Relaxed surfaces of Sr3Ti2O7 (I4/mmm)

Miller indices refer to the conventional cell with roughly a = 3.9 Å, c = 20.4 Å. A slab's termination, or an adsorbate's site, needn't be the most stable one. Unless it was free, the lattice is the bulk crystal's, which may come from another functional.

A (001) slab (7 O, 3 Sr and 2 Ti atoms), relaxed in RPBE:
12
Lattice="3.9724 0 0 0 3.9724 0 0 0 23.392" pbc="T T F"
O 0 0 7.715
Sr 1.986 1.986 7.926
Ti 0 0 9.651
O 1.986 0 9.687
O 0 1.986 9.687
O 0 0 11.696
Sr 1.986 1.986 11.696
Ti 0 0 13.741
O 1.986 0 13.705
O 0 1.986 13.705
Sr 1.986 1.986 15.466
O 0 0 15.677

A (001) slab with H added as an adsorbate (1 H, 28 O, 12 Sr and 8 Ti atoms), relaxed in RPBE with the first 28 atoms held:
49
Lattice="7.9448 0 0 0 7.9448 0 0 0 23.392" pbc="T T F"
O 0 0 6.465
O 3.972 0 6.465
O 0 3.972 6.465
O 3.972 3.972 6.465
Sr 1.986 1.986 6.676
Sr 5.959 1.986 6.676
Sr 1.986 5.959 6.676
Sr 5.959 5.959 6.676
Ti 0 0 8.401
O 1.986 0 8.437
Ti 3.972 0 8.401
O 5.959 0 8.437
O 0 1.986 8.437
O 3.972 1.986 8.437
Ti 0 3.972 8.401
O 1.986 3.972 8.437
Ti 3.972 3.972 8.401
O 5.959 3.972 8.437
O 0 5.959 8.437
O 3.972 5.959 8.437
O 0 0 10.446
O 3.972 0 10.446
Sr 1.986 1.986 10.446
Sr 5.959 1.986 10.446
O 0 3.972 10.446
O 3.972 3.972 10.446
Sr 1.986 5.959 10.446
Sr 5.959 5.959 10.446
Ti 0 0.001 12.269
O 3.973 1.979 12.45
O 1.933 0 12.544
Ti 3.973 0 12.523
O 6.012 0 12.543
O 0 1.932 12.545
Ti 0 3.973 12.523
O 1.979 3.973 12.452
Ti 3.973 3.975 12.458
O 5.966 3.973 12.452
O 0 6.011 12.543
O 3.973 5.966 12.454
Sr 2.029 2.029 14.228
Sr 5.917 2.026 14.229
Sr 2.018 5.924 14.234
Sr 5.928 5.927 14.236
O 3.972 0.003 14.434
O 0.001 3.967 14.434
O 3.971 3.966 14.435
O 7.932 7.9 15.068
H 7.943 7.932 16.04

A (001) slab (28 O, 12 Sr and 8 Ti atoms), relaxed in RPBE with the first 28 atoms held:
48
Lattice="7.9448 0 0 0 7.9448 0 0 0 23.392" pbc="T T F"
O 0 0 6.465
O 3.972 0 6.465
O 0 3.972 6.465
O 3.972 3.972 6.465
Sr 1.986 1.986 6.676
Sr 5.959 1.986 6.676
Sr 1.986 5.959 6.676
Sr 5.959 5.959 6.676
Ti 0 0 8.401
O 1.986 0 8.437
Ti 3.972 0 8.401
O 5.959 0 8.437
O 0 1.986 8.437
O 3.972 1.986 8.437
Ti 0 3.972 8.401
O 1.986 3.972 8.437
Ti 3.972 3.972 8.401
O 5.959 3.972 8.437
O 0 5.959 8.437
O 3.972 5.959 8.437
O 0 0 10.446
O 3.972 0 10.446
Sr 1.986 1.986 10.446
Sr 5.959 1.986 10.446
O 0 3.972 10.446
O 3.972 3.972 10.446
Sr 1.986 5.959 10.446
Sr 5.959 5.959 10.446
Ti 0.001 0.004 12.491
O 1.987 0.01 12.459
Ti 3.974 0.005 12.493
O 3.981 1.988 12.455
O 7.938 1.988 12.459
Ti 0.002 3.978 12.493
O 1.987 3.966 12.456
Ti 3.974 3.977 12.492
O 5.96 3.981 12.456
O 0.008 5.96 12.458
O 3.965 5.961 12.456
O 5.959 7.939 12.458
Sr 1.987 1.991 14.217
Sr 5.961 1.992 14.217
Sr 1.988 5.965 14.217
Sr 5.96 5.964 14.217
O 0.001 0.002 14.427
O 3.976 0.008 14.428
O 0.003 3.981 14.428
O 3.974 3.978 14.426

A (001) slab with S added as an adsorbate (28 O, 1 S, 12 Sr and 8 Ti atoms), relaxed in RPBE with the first 28 atoms held:
49
Lattice="7.9448 0 0 0 7.9448 0 0 0 23.392" pbc="T T F"
O 0 0 6.465
O 3.972 0 6.465
O 0 3.972 6.465
O 3.972 3.972 6.465
Sr 1.986 1.986 6.676
Sr 5.959 1.986 6.676
Sr 1.986 5.959 6.676
Sr 5.959 5.959 6.676
Ti 0 0 8.401
O 1.986 0 8.437
Ti 3.972 0 8.401
O 5.959 0 8.437
O 0 1.986 8.437
O 3.972 1.986 8.437
Ti 0 3.972 8.401
O 1.986 3.972 8.437
Ti 3.972 3.972 8.401
O 5.959 3.972 8.437
O 0 5.959 8.437
O 3.972 5.959 8.437
O 0 0 10.446
O 3.972 0 10.446
Sr 1.986 1.986 10.446
Sr 5.959 1.986 10.446
O 0 3.972 10.446
O 3.972 3.972 10.446
Sr 1.986 5.959 10.446
Sr 5.959 5.959 10.446
O 1.964 0.226 12.436
O 7.708 2.029 12.423
Ti 0.022 3.914 12.352
O 5.965 4.213 12.398
O 3.744 5.977 12.427
O 4.161 2.013 12.48
Ti 4.054 3.936 12.529
O 0.196 5.954 12.514
O 5.932 7.749 12.464
Ti 0.072 7.898 12.52
Ti 4.021 7.882 12.492
O 1.909 3.784 12.584
Sr 6.001 1.893 14.326
Sr 6.004 5.932 14.324
O 7.923 0.071 14.401
Sr 2.083 1.902 14.364
O 4.067 4.044 14.396
Sr 2.099 5.923 14.351
O 3.931 7.936 14.434
O 7.539 3.925 14.519
S 0.482 3.954 16.03

A (001) slab (28 O, 12 Sr and 8 Ti atoms), relaxed in RPBE with the first 28 atoms held:
48
Lattice="7.9448 0 0 0 7.9448 0 0 0 23.392" pbc="T T F"
O 0 0 6.465
O 3.972 0 6.465
O 0 3.972 6.465
O 3.972 3.972 6.465
Sr 1.986 1.986 6.676
Sr 5.959 1.986 6.676
Sr 1.986 5.959 6.676
Sr 5.959 5.959 6.676
Ti 0 0 8.401
O 1.986 0 8.437
Ti 3.972 0 8.401
O 5.959 0 8.437
O 0 1.986 8.437
O 3.972 1.986 8.437
Ti 0 3.972 8.401
O 1.986 3.972 8.437
Ti 3.972 3.972 8.401
O 5.959 3.972 8.437
O 0 5.959 8.437
O 3.972 5.959 8.437
O 0 0 10.446
O 3.972 0 10.446
Sr 1.986 1.986 10.446
Sr 5.959 1.986 10.446
O 0 3.972 10.446
O 3.972 3.972 10.446
Sr 1.986 5.959 10.446
Sr 5.959 5.959 10.446
Ti 0.026 0.031 12.49
Ti 4.003 0.015 12.49
O 1.976 0.128 12.462
O 4.1 1.98 12.462
O 7.803 1.975 12.45
O 1.976 3.831 12.45
Ti 0.031 3.998 12.491
Ti 3.999 3.994 12.49
O 5.949 4.1 12.462
O 0.127 5.947 12.462
O 3.831 5.952 12.45
O 5.949 7.804 12.451
Sr 2.022 2.011 14.23
Sr 5.988 2.014 14.231
Sr 2.017 5.986 14.23
Sr 5.994 5.984 14.231
O 3.95 3.966 14.428
O 7.934 3.951 14.427
O 3.961 7.928 14.428
O 7.922 7.934 14.427
